Relaxed structures: Fm-3m NaI(110) on I-42d CuInS2(110)

3 cells of NaI(110) on 2 of CuInS2(110), with [1-1-2] along [1-10]; the film is strained by +0.5% and −0.5% in the plane and +0.1% along its normal. The learned potential PET-MAD placed the film on the substrate, for up to three pairs of terminations. DFT then relaxed up to 6 Å on each side of the interface, with the rest of the substrate held and the rest of the film rigid, and the same atoms of each slab alone.

The interface (24 Cu, 24 I, 24 In, 24 Na and 48 S atoms), relaxed in r2SCAN+rVV10:
144
Lattice="4.4591 6.3681 0 -9.0945 6.3681 0 0 0 53.76" pbc="T T F"
S 1.046 3.769 6.851
S -1.272 10.137 6.851
S -1.075 0.843 6.974
S -3.393 7.211 6.974
In -5.427 5.997 7.583
In 1.35 5.997 7.583
Cu -0.854 2.984 7.651
Cu -3.172 9.352 7.651
Cu -4.719 3.312 8.832
Cu 2.058 3.312 8.832
S -2.435 3.916 8.92
S -4.753 10.284 8.92
In -9.027 6.399 9
In -2.251 6.399 9
S -6.765 7.344 9.14
S 0.012 7.344 9.14
S -5.639 4.064 10.825
S 1.138 4.064 10.825
In -1.183 3.179 10.934
Cu -5.688 6.367 10.934
Cu 1.089 6.367 10.934
In -3.501 9.547 10.934
S -3.504 7.072 11.059
S 3.273 7.072 11.059
S -6.908 7.072 12.771
S -0.131 7.072 12.771
Cu 0 0 12.884
In -4.547 3.184 12.884
In 2.229 3.184 12.884
Cu -2.318 6.368 12.884
S -2.231 4.072 12.997
S -4.549 10.441 12.997
S -1.072 0.888 14.715
S -3.39 7.256 14.715
Cu -1.159 3.184 14.828
In -5.706 6.368 14.828
In 1.071 6.368 14.828
Cu -3.477 9.552 14.828
S 1.028 3.888 14.94
S -1.29 10.256 14.94
S -2.36 3.888 16.658
S -4.678 10.256 16.658
In 0 0 16.771
Cu -4.547 3.184 16.771
Cu 2.23 3.184 16.771
In -2.318 6.368 16.771
S -6.778 7.256 16.884
S -0.001 7.257 16.884
S -5.619 4.072 18.602
S 1.157 4.073 18.602
In -1.159 3.184 18.715
Cu -5.706 6.368 18.715
Cu 1.071 6.368 18.715
In -3.477 9.552 18.715
S -3.519 7.072 18.827
S 3.257 7.072 18.827
S -6.908 7.072 20.545
S -0.131 7.072 20.545
Cu 0 0 20.658
In -4.547 3.184 20.658
In 2.23 3.184 20.658
Cu -2.318 6.368 20.658
S -2.231 4.072 20.771
S -4.549 10.441 20.771
S -1.072 0.888 22.489
S -3.39 7.256 22.489
Cu -1.159 3.184 22.602
In -5.706 6.368 22.602
In 1.071 6.368 22.602
Cu -3.477 9.552 22.602
S 1.028 3.888 22.714
S -1.29 10.256 22.714
S -2.384 3.886 24.381
S -4.7 10.264 24.401
In -2.323 6.358 24.532
Cu -0.094 9.526 24.544
Cu 2.209 3.184 24.576
In 4.447 6.373 24.551
S -6.778 7.248 24.676
S -0.004 7.233 24.686
In -1.196 3.198 26.447
S -5.574 4.045 26.399
S 1.123 4.083 26.406
In -3.444 9.599 26.438
Cu -5.752 6.329 26.551
Cu 0.897 6.372 26.647
S -3.556 7.12 26.559
S 3.145 7.09 26.571
Cu -8.789 6.236 27.818
Cu -1.867 6.334 27.775
In -6.713 9.373 28.249
S -2.276 4.199 28.408
In -0.038 9.46 28.438
S -6.822 6.976 28.46
S -4.533 10.468 28.455
S 0.032 7.02 28.667
I -1.716 9.874 30.795
Na -1.841 6.231 30.9
Na 1.997 6.754 30.854
I 2.013 3.635 31.127
Na -6.71 6.645 31.15
I -2.116 3.246 31.695
I -4.361 6.715 33.193
I -8.934 6.52 33.3
Na -4.525 9.808 33.251
I 0.032 6.592 33.442
Na -4.443 3.435 33.518
Na 0.078 3.396 33.655
Na -6.687 6.614 35.599
Na -2.215 6.62 35.648
Na 2.334 6.629 35.628
I -2.264 9.821 35.609
I -6.689 9.784 35.652
I -2.193 3.439 35.818
I 0.118 0.253 37.934
Na -4.429 3.437 37.934
Na 0.089 3.437 37.934
I -4.458 6.621 37.934
I 0.06 6.621 37.934
Na -4.488 9.805 37.934
I -2.17 3.437 40.191
I 2.348 3.437 40.191
Na -6.717 6.621 40.191
Na -2.199 6.621 40.191
Na 2.319 6.621 40.191
I -2.229 9.805 40.191
I 0.118 0.253 42.448
Na -4.429 3.437 42.448
Na 0.089 3.437 42.448
I -4.458 6.621 42.448
I 0.06 6.621 42.448
Na -4.488 9.805 42.448
I -2.169 3.441 44.665
I 2.349 3.441 44.665
I -2.228 9.809 44.665
Na -6.719 6.628 44.799
Na -2.201 6.628 44.799
Na 2.317 6.628 44.799
Na -4.426 3.442 46.726
Na 0.092 3.442 46.726
Na -4.485 9.81 46.726
I 0.114 0.258 46.989
I -4.463 6.626 46.989
I 0.055 6.626 46.989

The strained slab of Fm-3m NaI(110) alone (24 I and 24 Na atoms), relaxed in r2SCAN+rVV10:
48
Lattice="4.4591 6.3681 0 -9.0945 6.3681 0 0 0 30.24" pbc="T T F"
I -2.18 3.444 7.198
I 2.338 3.444 7.198
I -2.238 9.812 7.198
Na -6.729 6.63 7.482
Na -2.211 6.63 7.482
Na 2.306 6.63 7.482
Na -4.438 3.443 9.381
Na 0.08 3.443 9.381
Na -4.497 9.811 9.381
I 0.108 0.26 9.544
I -4.469 6.628 9.544
I 0.049 6.628 9.544
I -2.18 3.442 11.729
I 2.338 3.442 11.729
I -2.238 9.81 11.729
Na -6.728 6.625 11.782
Na -2.21 6.625 11.782
Na 2.308 6.625 11.782
I 0.109 0.258 13.987
Na -4.438 3.442 13.987
Na 0.08 3.442 13.987
I -4.467 6.626 13.987
I 0.05 6.626 13.987
Na -4.497 9.81 13.987
I -2.179 3.442 16.244
I 2.339 3.442 16.244
Na -6.726 6.626 16.244
Na -2.209 6.626 16.244
Na 2.309 6.626 16.244
I -2.238 9.81 16.244
I 0.109 0.258 18.501
Na -4.438 3.442 18.501
Na 0.08 3.442 18.501
I -4.467 6.626 18.501
I 0.05 6.626 18.501
Na -4.497 9.81 18.501
I -2.178 3.446 20.718
I 2.34 3.446 20.718
I -2.237 9.814 20.718
Na -6.728 6.633 20.852
Na -2.21 6.633 20.852
Na 2.308 6.633 20.852
Na -4.435 3.448 22.779
Na 0.083 3.448 22.779
Na -4.494 9.816 22.779
I 0.104 0.264 23.042
I -4.472 6.632 23.042
I 0.045 6.632 23.042
